Relaxed structures from a DFT study of the asymmetric 21.8° grain boundary (1 -5 3)/(1 -17 5) (Σ21) in fluorite NiSi2

They can include metastable forms and reference structures, such as a clean host or a free molecule. Learned potentials proposed many of the starting structures, and made any amorphous part.

A form of the boundary (100 Ni and 200 Si atoms), relaxed in r2SCAN:
300
Lattice="10.0765 0 -0.0111 5.0382 12.7742 -0.0067 -3.43 3.6414 30.9722" pbc="T T T"
Si 9.712 1.253 0.225
Si 4.68 5.564 0.235
Si 9.725 9.801 0.201
Ni 6.829 4.688 0.405
Ni 11.878 8.926 0.366
Ni 1.791 0.433 0.521
Si 8.966 3.807 0.654
Si 3.964 8.136 0.682
Si 9.002 12.35 0.674
Si 8.259 6.366 1.145
Si 13.31 10.639 1.05
Si 3.215 2.14 1.25
Ni 5.358 1.281 1.379
Ni 10.405 5.476 1.352
Ni 5.401 9.844 1.385
Si 7.514 0.437 1.525
Si 7.547 8.966 1.591
Si 2.485 4.673 1.673
Si 11.848 7.204 1.972
Si 6.779 2.998 2.052
Si 6.843 11.53 2.11
Ni 8.943 2.117 2.219
Ni 8.99 10.656 2.248
Ni 3.936 6.433 2.262
Si 6.079 5.561 2.435
Si 11.119 9.775 2.408
Si 1.041 1.29 2.56
Si 10.329 3.8 3.015
Si 5.374 8.13 2.962
Ni 12.544 11.5 3.019
Si 10.391 12.379 3.032
Ni 7.513 7.254 3.13
Ni 2.437 2.978 3.295
Si 9.637 6.347 3.401
Si 4.663 10.733 3.398
Si 4.673 2.084 3.538
Si 8.986 8.932 3.826
Si 14.001 13.164 3.771
Si 3.827 4.749 3.894
Ni 6.009 3.925 3.984
Ni 11.107 8.037 3.951
Ni 6.123 12.402 4.154
Si 8.101 2.9 4.316
Si 3.203 7.261 4.343
Si 8.275 11.466 4.334
Si 12.571 9.753 4.484
Si 7.306 5.625 4.792
Ni 4.635 9.049 4.926
Si 2.521 1.376 5.038
Ni 9.509 4.672 4.976
Ni 9.641 13.065 5.144
Si 6.792 8.192 5.15
Si 11.888 12.224 5.204
Si 1.633 3.883 5.353
Ni 8.407 1.113 5.789
Si 10.894 6.436 5.767
Ni 8.346 9.727 5.834
Si 6.276 10.738 5.766
Ni 3.037 5.581 5.926
Si 4.941 4.129 6.012
Si 10.482 8.938 6.076
Si 5.547 13.38 6.299
Si 4.59 7.236 6.544
Si 9.414 2.983 6.603
Ni 12.397 10.213 6.621
Si 4.953 1.883 6.679
Si 8.521 5.443 6.889
Si 9.309 11.519 6.947
Ni 6.788 6.929 6.99
Si 4.549 9.918 7.146
Ni 1.503 2.555 7.255
Si 13.442 12.195 7.329
Si 7.161 1.798 7.575
Ni 9.28 7.447 7.603
Si 6.156 4.888 7.782
Si 2.801 8.424 7.991
Ni 5.633 11.814 7.98
Si 2.497 4.679 8.089
Si 11.219 11.036 8.309
Si 3.581 2.448 8.44
Ni 8.154 3.758 8.422
Ni 5.04 8.218 8.643
Si 11.139 7.09 8.73
Si 9.482 9.32 8.841
Si 7.864 11.652 8.841
Si 6.497 13.778 8.956
Si 0.259 3.351 9.092
Si 7.313 7.832 9.164
Ni 12.303 12.851 9.182
Si 8.945 5.748 9.338
Ni 4.462 4.454 9.398
Si 5.799 10.158 9.598
Ni 11.597 9.196 9.822
Si 4.38 12.465 9.814
Si 8.022 2.054 9.987
Ni 8.546 13.563 10.036
Si 6.616 4.219 10.14
Ni 0.99 5.324 10.156
Si 5.121 6.507 10.201
Si 3.714 8.799 10.433
Ni 7.942 9.865 10.425
Si 12.318 11.145 10.698
Si 10.758 13.325 10.749
Ni 0.11 1.687 10.776
Si 4.391 2.754 10.882
Ni 7.366 6.255 10.999
Si 3.075 5.091 11.056
Si 1.573 7.351 11.219
Si 10.077 9.655 11.408
Ni 4.437 10.784 11.433
Si 8.673 11.849 11.481
Si 2.201 1.401 11.73
Ni 6.557 2.538 11.749
Si 0.874 3.662 11.747
Si 9.511 5.918 11.875
Si 7.994 8.207 12.042
Ni 3.727 7.115 12.051
Si 6.575 10.457 12.212
Ni 10.816 11.631 12.403
Si 5.129 12.767 12.389
Si 8.727 2.242 12.516
Si 7.308 4.555 12.63
Ni 2.994 3.379 12.673
Si 5.899 6.807 12.758
Ni 10.152 7.896 12.929
Si 4.417 9.084 13.012
Si 2.942 11.341 13.151
Ni 7.26 12.427 13.277
Si 11.57 13.612 13.301
Si 5.14 3.113 13.464
Ni 9.458 4.227 13.481
Si 3.704 5.383 13.585
Si 2.252 7.662 13.747
Ni 6.574 8.772 13.826
Si 10.852 9.898 13.923
Si 9.41 12.198 14.107
Ni 3.662 13.315 14.125
Si 8.001 14.431 14.208
Si 1.521 3.955 14.353
Ni 5.878 5.123 14.379
Si 10.153 6.204 14.496
Si 8.713 8.473 14.654
Ni 2.942 9.65 14.735
Si 7.246 10.74 14.846
Si 5.803 12.998 14.984
Si -0.652 2.531 15.088
Ni 10.155 14.192 15.063
Si 8.012 4.791 15.231
Ni 2.241 5.955 15.311
Si 6.549 7.081 15.412
Si 5.102 9.332 15.556
Ni 9.41 10.458 15.658
Si 3.639 11.622 15.738
Ni 1.495 2.221 15.905
Si 12.303 13.882 15.881
Si 5.848 3.415 15.985
Si 4.404 5.672 16.123
Ni 8.708 6.763 16.234
Si 2.938 7.939 16.315
Si 1.498 10.209 16.473
Ni 5.773 11.29 16.589
Si 10.129 12.457 16.616
Si 3.649 1.982 16.76
Ni 7.989 3.098 16.844
Si 2.241 4.215 16.862
Si 0.798 6.515 17.046
Ni 5.076 7.641 17.142
Si 9.399 8.751 17.222
Si 7.947 11.029 17.384
Ni 2.192 12.186 17.488
Si 6.511 13.3 17.504
Si 0.081 2.801 17.667
Ni 4.39 3.986 17.692
Si 8.708 5.072 17.818
Si 7.234 7.329 17.957
Ni 1.498 8.517 18.04
Si 5.752 9.606 18.211
Si 4.342 11.858 18.339
Ni 8.656 13.034 18.296
Si 2.924 14.171 18.452
Si 6.521 3.646 18.58
Ni 0.835 4.781 18.566
Si 5.075 5.955 18.757
Si 3.657 8.206 18.927
Ni 7.923 9.298 18.918
Si 2.139 10.495 19.094
Si 10.777 12.751 19.222
Ni 5.093 13.875 19.22
Si 9.449 15.011 19.239
Si 2.977 4.564 19.487
Ni 7.214 5.628 19.535
Si 1.573 6.758 19.561
Si 10.078 9.062 19.75
Si 8.576 11.322 19.913
Ni 4.284 10.158 19.97
Si 7.26 13.659 20.087
Si 0.892 3.088 20.22
Ni 11.54 14.726 20.193
Si -0.667 5.268 20.271
Ni 3.708 6.548 20.544
Si 7.936 7.613 20.535
Si 6.529 9.906 20.768
Ni 10.661 11.089 20.813
Si 5.035 12.194 20.829
Ni 3.105 2.85 20.933
Si 3.629 14.359 20.982
Ni 0.054 7.217 21.147
Si 7.271 3.948 21.154
Si 5.852 6.255 21.371
Si 2.705 10.665 21.631
Ni 7.188 11.959 21.57
Ni -0.652 3.562 21.786
Si 4.338 8.581 21.804
Si 11.392 13.062 21.876
Si 5.153 2.635 22.013
Si 3.786 4.761 22.128
Si 2.168 7.092 22.127
Si 0.511 9.323 22.239
Ni 6.611 8.195 22.326
Ni 3.497 12.655 22.547
Si 8.07 13.965 22.529
Si 0.431 5.376 22.659
Si 9.154 11.734 22.88
Ni 6.017 4.599 22.988
Si 8.85 7.989 22.978
Si 5.495 11.525 23.187
Ni 2.37 8.966 23.366
Si 4.489 14.615 23.394
Si -1.791 4.218 23.64
Ni 10.147 13.858 23.714
Si 7.101 6.494 23.823
Si 2.342 4.894 24.022
Ni 4.863 9.484 23.979
Si 3.13 10.97 24.079
Ni -0.747 6.2 24.347
Si 6.698 14.53 24.29
Si 7.06 9.177 24.425
Si 2.237 13.43 24.366
Si 6.103 3.033 24.669
Si 1.169 7.475 24.892
Ni 8.614 10.832 25.042
Si 6.71 12.283 24.956
Ni 3.305 6.686 25.135
Si 5.375 5.675 25.203
Si 0.756 9.977 25.201
Ni 3.243 15.3 25.18
Si 10.017 12.529 25.615
Ni 2.01 3.348 25.825
Si -0.237 4.188 25.765
Si 4.858 8.221 25.818
Si 9.13 15.037 25.93
Ni 7.015 7.364 26.043
Ni 2.141 11.741 25.993
Si 4.344 10.787 26.177
Si -0.92 6.66 26.485
Si 3.375 4.947 26.634
Si 8.447 9.152 26.626
Si 3.55 13.513 26.652
Ni 5.528 4.011 26.815
Ni 0.543 8.375 27.017
Ni 5.641 12.488 26.984
Si 2.665 7.481 27.142
Si 7.823 11.664 27.075
Si -2.35 3.248 27.198
Si 6.978 14.329 27.431
Si 6.987 5.68 27.571
Si 2.013 10.066 27.567
Ni 9.214 13.435 27.674
Ni 4.137 9.159 27.839
Si 1.259 4.034 27.936
Ni -0.893 4.913 27.95
Si 6.277 8.282 28.007
Si 1.322 12.613 27.954
Si 10.609 15.123 28.408
Si 5.572 10.852 28.533
Si 0.532 6.638 28.561
Ni 2.66 5.756 28.721
Ni 7.715 9.979 28.707
Ni 2.708 14.296 28.75
Si 4.808 4.882 28.859
Si 4.871 13.415 28.917
Si -0.198 9.209 28.997
Si 9.166 11.74 29.295
Si 4.103 7.447 29.378
Si 4.137 15.976 29.444
Ni 6.25 6.569 29.584
Ni 1.245 10.937 29.617
Ni 6.293 15.132 29.59
Si 8.436 14.273 29.719
Si 3.391 10.047 29.824
Si -1.659 5.774 29.919
Si 2.648 4.062 30.295
Si 7.686 8.277 30.287
Si 2.685 12.606 30.315
Ni 9.859 15.98 30.448
Ni -0.228 7.487 30.603
Ni 4.822 11.725 30.564
Si 6.971 10.848 30.734
Si 1.938 15.16 30.744
Si 1.926 6.612 30.768

A form of the boundary (98 Ni and 196 Si atoms), relaxed in r2SCAN:
294
Lattice="10.0765 0 -0.005 5.0382 12.7742 -0.0117 -0.3609 -3.6579 30.2685" pbc="T T T"
Ni 0 0 0
Ni 10.06 8.519 0.078
Si 7.192 3.385 0.222
Si 12.231 7.681 0.242
Si 7.197 11.934 0.23
Si 6.49 5.953 0.624
Si 1.435 1.678 0.721
Si 11.491 10.238 0.735
Ni 3.601 0.852 0.891
Ni 8.63 5.081 0.939
Ni 13.675 9.417 0.865
Si 5.751 8.55 1.098
Si 5.736 -0.023 1.173
Si 10.779 4.204 1.164
Si 5.046 2.551 1.523
Si 10.041 6.806 1.639
Si 5.034 11.088 1.611
Ni 7.19 1.671 1.813
Ni 12.197 5.921 1.8
Ni 7.188 10.233 1.808
Si 4.306 5.117 1.969
Si 9.351 0.832 2.058
Si 9.343 9.363 2.146
Si 3.581 7.654 2.386
Si 8.647 3.36 2.507
Si 8.606 11.933 2.539
Ni 5.753 6.821 2.623
Ni 10.792 2.503 2.782
Ni 10.733 11.081 2.812
Si 12.914 10.271 2.924
Si 2.875 1.67 2.973
Si 7.898 5.947 2.971
Si 7.19 -0.036 3.436
Si 2.116 4.243 3.42
Si 7.179 8.52 3.38
Ni 4.305 3.428 3.518
Ni 9.291 7.649 3.7
Ni 14.404 11.931 3.652
Si 6.441 2.509 3.835
Si 11.424 6.81 3.841
Si 6.466 11.063 3.895
Si 5.773 5.102 4.183
Ni 12.88 8.507 4.298
Si 0.7 0.869 4.462
Ni 7.89 4.195 4.495
Si 10.758 9.373 4.547
Ni 2.857 -0.022 4.609
Si 4.979 7.752 4.624
Si 10.088 3.414 4.826
Si 10.044 11.827 4.978
Si 4.346 1.718 5.118
Si 4.255 10.09 5.148
Si 9.325 5.917 5.285
Ni 6.472 0.821 5.426
Ni 6.479 9.323 5.388
Ni 11.46 5.105 5.463
Si 3.571 4.343 5.56
Si 8.692 0.135 5.707
Si 2.881 6.78 5.781
Si 8.615 8.391 5.82
Si 7.967 2.543 6.068
Ni 5.038 6.057 6.062
Si 7.768 11.019 6.2
Ni 10.124 1.861 6.502
Si 7.101 4.993 6.539
Si 2.198 0.954 6.678
Ni 9.862 10.124 6.688
Si 6.466 7.616 6.901
Ni 3.737 2.685 7.045
Si 13.979 11.128 7.189
Si 11.678 3.508 7.309
Si 5.9 -0.515 7.381
Ni 8.595 6.523 7.4
Si 6.042 2.055 7.477
Si 5.037 4.543 7.674
Si 13.118 7.592 7.847
Si 11.802 9.529 7.831
Ni 6.112 10.518 7.82
Si 10.833 5.805 8.074
Si 4.097 0.833 8.324
Ni 8.223 2.421 8.31
Si 9.579 8.312 8.435
Ni 5.095 6.868 8.579
Si 8.251 10.337 8.716
Si 1.718 -0.267 8.798
Si 10.323 1.95 8.906
Ni 12.497 11.415 8.892
Si 8.782 4.527 8.984
Ni 4.721 2.98 9.264
Si 7.322 6.651 9.333
Si 5.96 8.857 9.416
Ni 11.549 7.658 9.461
Si 14.693 11.07 9.56
Si 8.152 0.637 9.746
Ni 11.016 4.003 9.789
Ni 3.736 -0.596 9.957
Si 6.827 2.859 9.998
Si 5.243 5.103 10.087
Si 3.7 7.407 10.263
Ni 8.09 8.572 10.367
Si 12.371 9.687 10.381
Si 5.966 -0.837 10.551
Ni 10.337 0.277 10.571
Si 3.077 3.688 10.729
Si 4.542 1.372 10.806
Ni 7.426 4.915 10.921
Si 11.688 5.928 10.927
Si 10.219 8.236 11.181
Ni 4.487 9.388 11.199
Si 8.812 10.486 11.394
Si 11.014 2.331 11.455
Si 2.323 0.021 11.551
Ni 6.714 1.157 11.59
Si 9.597 4.561 11.612
Ni 3.787 5.689 11.82
Si 8.125 6.857 11.913
Si 6.639 9.119 12.056
Si 0.204 -1.405 12.167
Ni 10.985 10.209 12.179
Si 8.875 0.859 12.285
Ni 3.045 2.042 12.451
Si 7.411 3.176 12.479
Si 5.957 5.435 12.632
Ni 10.276 6.502 12.746
Si 4.515 7.672 12.782
Si 13.148 9.944 12.942
Si 6.67 -0.562 13.095
Ni 7.345 11.07 13.13
Ni 9.577 2.86 13.247
Si 5.223 1.745 13.258
Si 3.777 4 13.382
Si 12.426 6.242 13.543
Ni 6.658 7.407 13.661
Si 10.993 8.491 13.709
Ni 8.843 -0.836 13.885
Si 9.527 10.788 13.88
Si 3.031 0.319 14.014
Si 1.61 2.579 14.159
Ni 5.945 3.733 14.217
Si 10.252 4.815 14.304
Si 8.819 7.08 14.461
Ni 13.159 8.224 14.522
Si 7.369 9.366 14.664
Si 0.867 -1.131 14.809
Ni 5.19 0.031 14.816
Si 9.532 1.156 14.857
Si 8.112 3.4 15.014
Ni 12.408 4.547 15.128
Si 6.627 5.694 15.251
Si 5.207 7.939 15.409
Ni 9.549 9.063 15.449
Si 13.872 10.225 15.456
Si 7.37 -0.272 15.601
Ni 1.58 0.871 15.743
Si 5.92 2.014 15.804
Si 4.487 4.28 15.962
Ni 8.794 5.361 16.049
Si 13.129 6.515 16.106
Si 11.707 8.776 16.252
Si 5.211 -1.694 16.386
Ni 5.896 9.93 16.381
Si 3.746 0.603 16.557
Ni 8.081 1.687 16.605
Si 2.313 2.852 16.722
Si 10.961 5.095 16.883
Ni 5.162 6.235 17.019
Si 9.515 7.349 17.008
Ni 7.394 -1.975 17.136
Si 8.069 9.656 17.171
Si 1.591 -0.85 17.324
Si 10.224 1.423 17.484
Ni 4.463 2.592 17.52
Si 8.782 3.66 17.634
Si 7.328 5.919 17.786
Ni 11.694 7.053 17.815
Si 5.864 8.236 17.981
Ni 3.753 -1.115 18.087
Si 14.535 10.5 18.099
Si 8.1 -0.024 18.21
Si 6.614 2.237 18.353
Ni 10.951 3.406 18.446
Si 5.141 4.533 18.654
Ni 8.025 7.937 18.676
Si 12.416 9.074 18.715
Si 3.725 6.764 18.811
Si 5.926 -1.392 18.872
Ni 10.252 -0.293 19.066
Si 4.519 0.859 19.084
Si 3.05 3.166 19.339
Ni 7.312 4.18 19.344
Si 11.661 5.407 19.537
Si 10.197 7.722 19.46
Ni 4.402 8.818 19.695
Si 8.773 9.931 19.715
Si 2.368 -0.593 19.884
Ni 6.649 0.523 19.899
Si 11.039 1.687 20.003
Si 9.496 3.991 20.179
Si 7.911 6.235 20.267
Ni 11.003 9.69 20.309
Ni 3.723 5.091 20.476
Si 6.586 8.458 20.52
Si 0.045 -1.976 20.706
Si 8.778 0.237 20.85
Ni 3.19 1.436 20.805
Si 7.417 2.443 20.932
Ni 10.018 6.114 21.002
Si 5.957 4.567 21.281
Ni 2.242 -2.321 21.373
Si 4.416 7.145 21.36
Si 6.488 -1.242 21.549
Si 13.021 9.362 21.468
Ni 9.644 2.227 21.686
Si 5.16 0.783 21.831
Si 10.642 8.261 21.941
Ni 6.516 6.674 21.956
Si 3.905 3.289 22.192
Ni 8.627 -1.423 22.445
Si 2.937 -0.435 22.435
Si 1.621 1.503 22.418
Si 9.702 4.552 22.592
Si 8.697 7.039 22.788
Ni 6.143 2.571 22.866
Si 8.839 9.61 22.884
Si 3.061 5.586 22.956
Si 0.76 -2.034 23.077
Ni 11.002 6.41 23.22
Si 8.273 1.478 23.365
Ni 4.877 -1.03 23.578
Si 12.541 8.14 23.587
Si 7.638 4.102 23.727
Ni 4.614 7.234 23.764
Si 6.971 -1.924 24.066
Ni 9.701 3.037 24.203
Si 6.772 6.551 24.198
Si 6.124 0.703 24.446
Si 11.857 2.315 24.485
Si 6.047 8.96 24.558
Si 11.168 4.752 24.706
Ni 3.278 3.99 24.802
Ni 8.267 8.274 24.839
Ni 8.259 -0.229 24.877
Si 5.414 3.177 24.981
Si 10.484 -0.995 25.118
Si 10.393 7.376 25.147
Si 4.695 -2.732 25.287
Si 4.651 5.68 25.44
Si 9.76 1.342 25.641
Si 3.98 -0.279 25.719
Ni 11.881 9.116 25.657
Ni 6.849 4.9 25.771
Si 14.039 8.226 25.804
Ni 1.858 0.587 25.968
Si 8.966 3.993 26.082
Si 8.273 -1.969 26.371
Si 3.315 2.285 26.424
Si 8.298 6.586 26.431
Ni 0.335 -2.837 26.614
Ni 5.448 1.446 26.566
Ni 10.434 5.666 26.748
Si 12.623 4.851 26.845
Si 7.549 9.13 26.83
Si 7.56 0.575 26.885
Si 1.824 -1.177 27.342
Si 6.841 3.148 27.295
Si 11.864 7.425 27.292
Ni 4.005 -1.986 27.453
Ni 3.947 6.592 27.484
Ni 8.986 2.273 27.643
Si 6.133 -2.838 27.727
Si 6.092 5.735 27.759
Si 11.157 1.441 27.88
Si 5.396 -0.269 28.12
Si 5.387 8.263 28.207
Si 10.433 3.977 28.297
Ni 7.55 -1.139 28.458
Ni 2.542 3.174 28.466
Ni 7.549 7.423 28.452
Si 4.698 2.288 28.627
Si 9.704 -1.994 28.655
Si 9.693 6.543 28.742
Si 3.96 4.89 29.102
Si 9.003 9.118 29.093
Si 8.988 0.544 29.168
Ni 6.109 4.014 29.327
Ni 1.064 -0.323 29.4
Ni 11.138 8.242 29.375
Si 3.248 -1.143 29.531
Si 13.304 7.416 29.544
Si 8.249 3.141 29.642
Si 7.542 -2.84 30.036
Si 2.507 1.414 30.024
Si 7.546 5.71 30.043
Ni 4.679 0.576 30.187

A form of the boundary (100 Ni and 200 Si atoms), relaxed in r2SCAN:
300
Lattice="10.0765 0 -0.0017 5.0382 12.7742 -0.0138 -3.8818 3.9628 30.8591" pbc="T T T"
Si 9.72 1.252 0.215
Si 4.686 5.561 0.229
Si 9.712 9.8 0.23
Ni 6.848 4.7 0.389
Ni 11.866 8.929 0.393
Ni 1.788 0.417 0.529
Si 8.98 3.802 0.641
Si 3.962 8.146 0.683
Si 8.992 12.342 0.696
Si 13.302 10.654 1.053
Si 3.232 2.121 1.21
Si 8.257 6.38 1.182
Ni 5.371 1.259 1.348
Ni 10.403 5.487 1.34
Ni 5.392 9.85 1.392
Si 7.53 0.44 1.513
Si 2.489 4.682 1.632
Si 7.534 8.953 1.637
Si 6.813 2.963 1.987
Si 11.831 7.216 1.997
Si 6.836 11.527 2.138
Ni 8.976 2.11 2.214
Ni 3.928 6.449 2.243
Ni 8.975 10.641 2.282
Si 6.082 5.581 2.424
Si 11.111 9.779 2.446
Si 1.06 1.271 2.563
Si 10.375 3.792 2.967
Si 5.371 8.14 2.981
Ni 12.539 11.515 3.016
Si 10.371 12.379 3.037
Ni 2.467 2.972 3.229
Ni 7.507 7.27 3.232
Si 9.649 6.36 3.383
Si 4.663 10.739 3.418
Si 4.674 2.078 3.481
Si 3.879 4.722 3.803
Si 13.998 13.17 3.793
Ni 6.046 3.878 3.891
Si 8.987 8.957 3.941
Ni 11.096 8.039 4.005
Ni 6.127 12.396 4.189
Si 8.144 2.941 4.268
Si 3.203 7.284 4.296
Si 8.276 11.434 4.399
Si 12.563 9.781 4.519
Si 7.407 5.485 4.716
Ni 9.62 4.673 4.92
Ni 4.654 9.067 4.947
Si 2.481 1.407 5.004
Ni 9.582 13.123 5.124
Si 11.84 12.301 5.179
Si 1.707 3.867 5.293
Si 6.821 8.193 5.266
Si 11.064 6.342 5.693
Ni 8.356 1.197 5.769
Ni 3.13 5.549 5.799
Si 6.243 10.741 5.836
Si 4.969 4.114 5.893
Ni 8.374 9.75 6.002
Si 10.512 8.783 6.212
Si 5.491 13.468 6.286
Si 9.35 3.068 6.588
Si 4.165 7.42 6.613
Ni 12.273 10.403 6.585
Si 4.875 1.932 6.682
Si 8.583 5.555 6.793
Si 9.188 11.7 6.991
Si 4.367 10.003 7.131
Ni 1.421 2.679 7.254
Si 6.349 7.052 7.304
Si 13.335 12.321 7.328
Si 7.087 1.913 7.53
Ni 8.492 7.696 7.633
Si 6.018 4.815 7.755
Ni 10.848 6.938 7.884
Si 2.455 8.532 7.943
Ni 5.51 11.911 7.966
Si 2.263 4.938 8.07
Si 11.098 11.213 8.268
Si 3.462 2.61 8.397
Ni 8.039 3.919 8.363
Ni 4.831 8.359 8.697
Si 9.134 9.579 8.656
Si 7.712 11.824 8.83
Si 1.312 1.147 8.942
Si 0.116 3.488 9.053
Si 8.792 5.994 9.237
Ni 12.174 13.009 9.167
Ni 4.282 4.593 9.343
Si 7.07 8.105 9.424
Si 5.564 10.312 9.611
Ni 11.276 9.329 9.665
Si 4.225 12.598 9.787
Si 7.864 2.223 9.945
Ni 8.394 13.723 10.013
Si 6.466 4.387 10.103
Ni 0.763 5.475 10.082
Si 4.919 6.627 10.195
Si 3.394 8.951 10.376
Ni 7.723 10.088 10.449
Si 12.082 11.257 10.621
Ni -0.066 1.819 10.745
Si 10.595 13.479 10.705
Si 4.202 2.918 10.845
Si 2.844 5.243 10.963
Ni 7.161 6.4 11.008
Si 1.317 7.5 11.06
Si 9.865 9.783 11.336
Ni 4.179 10.914 11.398
Si 8.479 12.028 11.472
Si 2.019 1.557 11.686
Ni 6.374 2.701 11.699
Si 0.671 3.825 11.674
Si 9.324 6.071 11.792
Ni 3.488 7.262 11.98
Si 7.8 8.365 12.024
Si 6.331 10.634 12.197
Ni 10.622 11.755 12.346
Si 4.912 12.902 12.35
Si 8.541 2.391 12.475
Ni 2.784 3.546 12.621
Si 7.115 4.706 12.608
Si 5.662 6.956 12.72
Ni 9.943 8.043 12.881
Si 4.192 9.216 12.957
Si 2.722 11.486 13.112
Ni 7.039 12.593 13.244
Si 11.371 13.753 13.238
Si 4.934 3.268 13.403
Ni 9.267 4.382 13.428
Si 3.484 5.545 13.525
Si 2.024 7.802 13.668
Ni 6.356 8.921 13.771
Si 10.646 10.033 13.867
Si 9.199 12.331 14.044
Ni 3.455 13.46 14.088
Si 2.744 1.82 14.163
Si 1.318 4.109 14.306
Ni 5.657 5.276 14.335
Si 9.948 6.358 14.442
Si 8.502 8.62 14.606
Ni 2.732 9.786 14.681
Si 7.038 10.888 14.793
Si 5.593 13.157 14.949
Si -0.855 2.681 15.037
Ni 9.941 14.326 14.986
Si 7.805 4.947 15.171
Ni 2.029 6.109 15.264
Si 6.34 7.232 15.359
Si 4.888 9.473 15.503
Ni 9.198 10.596 15.598
Si 3.423 11.758 15.691
Si 12.082 14.025 15.826
Ni 1.287 2.38 15.877
Si 5.634 3.549 15.914
Si 4.19 5.818 16.07
Ni 8.496 6.92 16.181
Si 2.726 8.086 16.256
Si 1.28 10.347 16.42
Ni 5.571 11.429 16.527
Si 9.91 12.596 16.557
Si 8.483 14.885 16.7
Ni 7.773 3.246 16.774
Si 2.029 4.374 16.819
Si 0.581 6.673 16.996
Ni 4.872 7.785 17.091
Si 9.203 8.904 17.194
Si 7.744 11.161 17.337
Ni 1.96 12.324 17.434
Si 6.293 13.438 17.459
Si -0.143 2.953 17.624
Ni 4.189 4.112 17.619
Si 8.506 5.22 17.75
Si 7.036 7.489 17.905
Ni 1.284 8.663 17.982
Si 5.566 9.75 18.142
Ni 8.444 13.159 18.242
Si 4.113 12 18.255
Si 2.686 14.315 18.388
Si 6.315 3.804 18.513
Ni 0.606 4.95 18.517
Si 4.897 6.071 18.665
Si 3.428 8.341 18.838
Ni 7.74 9.444 18.882
Si 1.904 10.635 19.071
Si 10.557 12.881 19.188
Ni 4.853 14.005 19.163
Si 9.208 15.148 19.177
Si 2.749 4.677 19.391
Ni 7.048 5.791 19.464
Si 1.362 6.923 19.527
Si 9.911 9.206 19.802
Ni 4.066 10.306 19.854
Si 8.384 11.463 19.899
Si 7.026 13.787 20.017
Ni 11.294 14.887 20.118
Si 0.633 3.227 20.157
Si -0.854 5.449 20.241
Ni 3.505 6.618 20.414
Si 7.833 7.755 20.486
Si 6.308 10.079 20.668
Ni 2.833 2.982 20.849
Ni 10.465 11.231 20.781
Si 4.762 12.319 20.759
Si 3.364 14.483 20.918
Si 7.003 4.108 21.075
Ni -0.048 7.377 21.198
Si 5.663 6.394 21.251
Si 4.158 8.601 21.439
Ni 6.945 12.113 21.519
Si 2.436 10.712 21.626
Ni -0.946 3.697 21.696
Si 11.112 13.218 21.81
Si 9.916 15.558 21.92
Si 3.516 4.882 22.032
Si 2.093 7.126 22.207
Ni 6.397 8.347 22.165
Ni 3.188 12.787 22.499
Si 7.766 14.095 22.465
Si 0.129 5.493 22.595
Si 8.965 11.768 22.792
Ni 5.718 4.795 22.896
Si 8.773 8.174 22.92
Ni 0.379 9.768 22.979
Si 5.21 11.89 23.107
Ni 2.736 9.009 23.23
Si 4.141 14.793 23.332
Si -2.108 4.384 23.534
Si 4.879 9.653 23.559
Ni 9.807 14.027 23.609
Si 6.861 6.703 23.731
Si 2.04 5.005 23.872
Si 2.644 11.151 24.07
Si 7.063 9.286 24.25
Si 6.352 14.774 24.181
Ni -1.045 6.302 24.277
Si 1.878 13.638 24.274
Si 5.737 3.238 24.576
Si 0.716 7.922 24.65
Ni 2.854 6.956 24.86
Si 4.985 5.965 25.026
Si 6.259 12.591 24.969
Ni 8.098 11.157 25.064
Ni 2.872 15.508 25.094
Si 0.164 10.363 25.17
Si 4.407 8.512 25.596
Si 9.521 12.839 25.57
Ni 1.646 3.583 25.738
Si -0.612 4.405 25.684
Ni 6.573 7.639 25.915
Ni 1.607 12.032 25.942
Si 8.747 15.298 25.859
Si 3.821 11.22 26.147
Si -1.335 6.925 26.344
Si 2.951 5.271 26.464
Si 8.025 9.422 26.567
Si 3.083 13.765 26.595
Ni 5.101 4.31 26.674
Si 2.241 7.749 26.921
Ni 0.132 8.666 26.857
Ni 5.181 12.828 26.972
Si -2.77 3.535 27.069
Si 7.349 11.983 27.06
Si 6.565 5.966 27.444
Si 6.554 14.628 27.382
Si 1.579 10.345 27.479
Ni 3.72 9.435 27.631
Ni 8.761 13.733 27.634
Si 0.857 4.326 27.825
Ni -1.312 5.19 27.846
Si 5.857 8.565 27.882
Si 0.853 12.914 27.896
Si 10.168 15.435 28.299
Si 0.117 6.927 28.416
Si 5.146 11.125 28.439
Ni 2.253 6.065 28.581
Ni 7.3 10.257 28.62
Ni 2.251 14.596 28.648
Si 4.391 5.179 28.725
Si -0.603 9.49 28.866
Si 4.415 13.743 28.876
Si 3.694 7.753 29.226
Si 8.739 12.023 29.23
Si 3.697 16.265 29.35
Ni 5.836 6.855 29.47
Ni 0.825 11.219 29.523
Ni 5.856 15.446 29.515
Si 2.971 10.325 29.681
Si 7.996 14.585 29.653
Si -2.074 6.051 29.809
Si 2.236 4.364 30.166
Si 7.266 8.56 30.179
Si 2.247 12.903 30.222
Ni 9.44 16.289 30.334
Ni -0.638 7.777 30.47
Ni 4.38 12.005 30.473
Si 1.516 6.906 30.633
Si 6.542 11.145 30.634
Si 1.507 15.454 30.647
